Relaxed structures from a DFT study of NF3 adsorbed on bare bixbyite Y2O3(111)

They can include metastable forms and reference structures, such as a clean host or a free molecule. Learned potentials proposed many of the starting structures, and made any amorphous part.

A slab (F3NO72Y48), relaxed in r2SCAN+rVV10 with the first 40 atoms held:
124
Lattice="14.9658 0 0 -7.4829 12.9608 0 0 0 25" pbc="T T F"
O -0.028 6.558 5
O -1.793 9.699 5
O 1.81 9.658 5.001
O 3.585 6.307 5.317
O -3.818 6.697 5.316
O 0.222 12.912 5.317
O 9.199 3.11 5.449
O 7.665 6.412 5.45
O 10.955 0.029 5.457
O 5.573 3.434 5.451
O 2.027 3.454 5.459
O 9.457 9.473 5.458
Y 7.277 2.026 5.811
Y 9.565 5.29 5.811
Y 5.596 5.64 5.811
Y -0.003 8.639 5.75
Y -1.866 5.791 5.893
Y 3.393 8.45 5.894
Y -1.538 11.675 5.894
Y 11.103 2.109 6.04
Y 3.754 2.286 6.041
Y 1.62 5.535 6.039
Y 7.582 8.562 6.041
Y -3.504 8.785 6.039
Y 1.873 11.597 6.039
Y 0.318 2.337 6.259
Y -5.621 11.512 6.259
Y 5.294 12.068 6.259
O 1.976 0.774 6.368
O 13.301 1.325 6.368
O 7.161 10.857 6.368
O 5.379 0.816 6.641
O 11.563 4.25 6.64
O 5.496 7.889 6.642
O -0.355 4.382 6.806
O 3.86 10.463 6.805
O -3.515 11.072 6.805
O -1.696 7.598 7.076
O 1.743 7.694 7.076
O -0.058 10.624 7.076
O 7.556 2.28 7.977
O 5.684 5.275 7.977
O 9.209 5.402 7.979
O 10.996 1.898 8.213
O 3.626 2.482 8.213
O 7.818 8.574 8.215
O 0.289 2.111 8.439
O 2.006 5.128 8.355
O -4.049 8.654 8.359
O -5.803 11.65 8.439
O 2.033 12.134 8.358
O 5.503 12.157 8.439
Y 2.135 0.876 8.838
Y 5.578 1.337 8.809
Y 13.134 1.412 8.833
Y 11.012 4.161 8.808
Y 5.848 7.456 8.812
Y 7.17 10.669 8.835
Y -0.002 4.321 9.017
Y 7.481 4.318 9.015
Y -3.745 10.8 9.018
Y 3.738 10.798 9.018
Y 9.109 1.18 9.225
Y 3.95 4.476 9.217
Y 1.825 7.225 9.201
Y 9.382 7.299 9.227
Y -2.142 7.761 9.2
Y 0.307 10.928 9.201
O -0.297 6.527 9.59
O 1.973 9.441 9.596
O -1.687 9.948 9.598
O -2.013 3.51 9.677
O 5.444 9.464 9.678
O -3.44 12.944 9.679
O 7.142 0.062 9.821
O 11.334 6.152 9.824
O 3.963 6.739 9.826
O 5.759 3.234 10.051
O 9.282 3.364 10.056
O 7.406 6.354 10.058
O 13.218 0.946 10.96
O 1.689 1.039 10.964
O 7.533 10.976 10.962
O 0.343 4.257 11.231
O -3.977 10.528 11.231
O 3.618 11.133 11.232
O 9.463 0.747 11.393
O 3.405 4.374 11.371
O 9.579 7.82 11.397
O 1.653 7.314 11.667
O -1.987 7.863 11.673
O 0.315 10.739 11.67
Y -0.33 6.301 11.778
Y 2.182 9.526 11.776
Y -1.87 10.086 11.777
Y 7.378 0.074 11.993
Y -1.629 3.103 11.99
Y 11.201 6.35 11.996
Y 3.841 6.515 12.002
Y 5.601 9.998 11.997
Y -3.987 12.816 11.998
Y 11.566 0.187 12.139
Y 1.865 2.857 12.143
Y 9.013 9.924 12.142
Y 9.363 2.996 12.223
Y 5.395 3.346 12.218
Y 7.676 6.609 12.225
Y -0.001 0.004 12.287
O 7.295 2.223 12.585
O -2.036 5.182 12.595
O 9.382 5.203 12.588
O 5.754 5.523 12.589
O 4.003 8.6 12.576
O -1.981 12.125 12.578
O 3.811 1.942 12.723
O 11.374 2.33 12.719
O 7.254 8.685 12.72
O 0.02 2.09 13.04
O -5.698 11.899 13.038
O 5.666 11.941 13.036
F 1.982 4.914 14.102
N 0.717 5.546 14.322
F 0.108 4.676 15.138
F 1.075 6.568 15.163

A slab (F3NO72Y48), relaxed in r2SCAN+rVV10 with the first 40 atoms held:
124
Lattice="14.9658 0 0 -7.4829 12.9608 0 0 0 25" pbc="T T F"
O -0.028 6.558 5
O -1.793 9.699 5
O 1.81 9.658 5.001
O 3.585 6.307 5.317
O -3.818 6.697 5.316
O 0.222 12.912 5.317
O 9.199 3.11 5.449
O 7.665 6.412 5.45
O 10.955 0.029 5.457
O 5.573 3.434 5.451
O 2.027 3.454 5.459
O 9.457 9.473 5.458
Y 7.277 2.026 5.811
Y 9.565 5.29 5.811
Y 5.596 5.64 5.811
Y -0.003 8.639 5.75
Y -1.866 5.791 5.893
Y 3.393 8.45 5.894
Y -1.538 11.675 5.894
Y 11.103 2.109 6.04
Y 3.754 2.286 6.041
Y 1.62 5.535 6.039
Y 7.582 8.562 6.041
Y -3.504 8.785 6.039
Y 1.873 11.597 6.039
Y 0.318 2.337 6.259
Y -5.621 11.512 6.259
Y 5.294 12.068 6.259
O 1.976 0.774 6.368
O 13.301 1.325 6.368
O 7.161 10.857 6.368
O 5.379 0.816 6.641
O 11.563 4.25 6.64
O 5.496 7.889 6.642
O -0.355 4.382 6.806
O 3.86 10.463 6.805
O -3.515 11.072 6.805
O -1.696 7.598 7.076
O 1.743 7.694 7.076
O -0.058 10.624 7.076
O 7.554 2.279 7.979
O 5.676 5.272 7.978
O 9.206 5.396 7.977
O 10.995 1.898 8.215
O 3.625 2.484 8.214
O 7.816 8.574 8.213
O 0.29 2.111 8.439
O 2.005 5.128 8.358
O -4.049 8.654 8.355
O -5.803 11.649 8.439
O 2.033 12.135 8.359
O 5.504 12.156 8.44
Y 2.135 0.875 8.833
Y 5.577 1.339 8.809
Y 13.134 1.412 8.835
Y 11.012 4.162 8.811
Y 5.848 7.456 8.809
Y 7.171 10.668 8.838
Y -0.004 4.319 9.018
Y 7.478 4.317 9.015
Y -3.743 10.797 9.017
Y 3.739 10.799 9.018
Y 9.11 1.181 9.227
Y 3.947 4.477 9.225
Y 1.824 7.226 9.201
Y 9.381 7.296 9.218
Y -2.142 7.763 9.201
Y 0.306 10.93 9.2
O -0.296 6.526 9.596
O 1.972 9.442 9.598
O -1.685 9.949 9.59
O -2.012 3.509 9.678
O 5.444 9.463 9.679
O -3.44 12.944 9.677
O 7.14 0.064 9.824
O 11.334 6.154 9.825
O 3.962 6.74 9.821
O 5.752 3.235 10.056
O 9.28 3.365 10.057
O 7.401 6.351 10.051
O 13.218 0.944 10.961
O 1.69 1.036 10.96
O 7.535 10.973 10.964
O 0.345 4.256 11.232
O -3.972 10.53 11.231
O 3.619 11.136 11.231
O 9.462 0.75 11.397
O 3.394 4.387 11.394
O 9.565 7.82 11.371
O 1.656 7.314 11.67
O -1.979 7.867 11.667
O 0.317 10.745 11.673
Y -0.327 6.303 11.776
Y 2.183 9.532 11.777
Y -1.865 10.091 11.777
Y 7.378 0.079 11.996
Y -1.628 3.106 11.997
Y 11.2 6.371 12.001
Y 3.854 6.529 11.994
Y 5.606 10.001 11.997
Y -3.985 12.815 11.99
Y 11.567 0.189 12.141
Y 1.858 2.845 12.14
Y 9.022 9.912 12.143
Y 9.365 3.003 12.224
Y 5.393 3.349 12.223
Y 7.68 6.61 12.217
Y 7.483 12.955 12.287
O 7.295 2.229 12.588
O -2.041 5.189 12.576
O 9.386 5.211 12.588
O 5.757 5.527 12.585
O 4.005 8.609 12.578
O -1.981 12.127 12.595
O 3.81 1.94 12.719
O 11.374 2.331 12.72
O 7.256 8.684 12.723
O 0.022 2.078 13.036
O -5.687 11.893 13.04
O 5.667 11.941 13.038
F -4.223 8.777 14.099
N -3.042 9.555 14.322
F -3.491 10.516 15.14
F -2.339 8.731 15.162

A slab (F3NO72Y48), relaxed in r2SCAN+rVV10 with the first 40 atoms held:
124
Lattice="14.9658 0 0 -7.4829 12.9608 0 0 0 25" pbc="T T F"
O -0.028 6.558 5
O -1.793 9.699 5
O 1.81 9.658 5.001
O 3.585 6.307 5.317
O -3.818 6.697 5.316
O 0.222 12.912 5.317
O 9.199 3.11 5.449
O 7.665 6.412 5.45
O 10.955 0.029 5.457
O 5.573 3.434 5.451
O 2.027 3.454 5.459
O 9.457 9.473 5.458
Y 7.277 2.026 5.811
Y 9.565 5.29 5.811
Y 5.596 5.64 5.811
Y -0.003 8.639 5.75
Y -1.866 5.791 5.893
Y 3.393 8.45 5.894
Y -1.538 11.675 5.894
Y 11.103 2.109 6.04
Y 3.754 2.286 6.041
Y 1.62 5.535 6.039
Y 7.582 8.562 6.041
Y -3.504 8.785 6.039
Y 1.873 11.597 6.039
Y 0.318 2.337 6.259
Y -5.621 11.512 6.259
Y 5.294 12.068 6.259
O 1.976 0.774 6.368
O 13.301 1.325 6.368
O 7.161 10.857 6.368
O 5.379 0.816 6.641
O 11.563 4.25 6.64
O 5.496 7.889 6.642
O -0.355 4.382 6.806
O 3.86 10.463 6.805
O -3.515 11.072 6.805
O -1.696 7.598 7.076
O 1.743 7.694 7.076
O -0.058 10.624 7.076
O 7.553 2.279 7.982
O 5.666 5.276 7.975
O 9.204 5.404 7.971
O 11 1.911 8.216
O 3.629 2.479 8.218
O 7.821 8.568 8.207
O -4.058 8.648 8.35
O 1.996 5.142 8.366
O -5.806 11.653 8.435
O 2.043 12.137 8.364
O 5.515 12.154 8.44
O 0.274 2.108 8.453
Y 2.138 0.878 8.834
Y 5.606 1.317 8.842
Y 10.997 4.163 8.803
Y 5.846 7.45 8.806
Y 7.173 10.664 8.822
Y 13.106 1.389 8.877
Y 0.003 4.331 9
Y 7.47 4.318 9.006
Y -3.752 10.796 9.01
Y 3.736 10.777 8.999
Y 9.116 1.192 9.24
Y 3.939 4.478 9.221
Y 1.825 7.268 9.226
Y 9.375 7.296 9.214
Y -2.145 7.761 9.188
Y 0.301 10.925 9.211
O -0.292 6.533 9.62
O 1.999 9.46 9.646
O -1.72 9.933 9.563
O -2.011 3.512 9.684
O 5.465 9.45 9.663
O -3.44 12.94 9.684
O 11.335 6.149 9.811
O 3.952 6.743 9.828
O 7.206 0.062 9.888
O 5.739 3.243 10.045
O 9.26 3.414 10.067
O 7.404 6.356 10.052
O 1.679 1.039 10.96
O 13.08 0.966 11.047
O 7.541 10.979 10.953
O 0.321 4.246 11.242
O -3.984 10.537 11.228
O 3.709 11.13 11.172
O 9.567 0.92 11.383
O 3.372 4.381 11.392
O 9.584 7.822 11.384
O 0.233 10.65 11.521
O 1.629 7.346 11.726
O -1.997 7.837 11.684
Y -0.327 6.318 11.793
Y -1.879 10.077 11.755
Y -1.536 3.102 11.916
Y 2.191 9.664 11.885
Y 11.194 6.36 11.968
Y 3.828 6.544 11.997
Y 5.632 9.966 11.97
Y -3.95 12.808 12.001
Y 1.874 2.832 12.147
Y 9.024 9.932 12.139
Y 0.085 12.89 12.121
Y 5.378 3.332 12.208
Y 7.674 6.608 12.216
Y 9.216 3.004 12.261
Y 3.949 12.944 12.282
Y 7.456 12.944 12.278
O 7.254 2.177 12.515
O -2.077 5.122 12.618
O 9.39 5.211 12.596
O 5.751 5.519 12.568
O 4.013 8.619 12.56
O -1.922 12.12 12.568
O 3.797 1.936 12.735
O 7.276 8.676 12.719
F 11.428 2.367 12.863
O 0.013 2.076 13.037
O -5.698 11.911 13.027
O 5.681 11.885 13.057
F 2.014 11.839 13.227
F 9.461 2.808 14.608
O 11.246 4.296 14.993
N 11.079 3.212 15.118
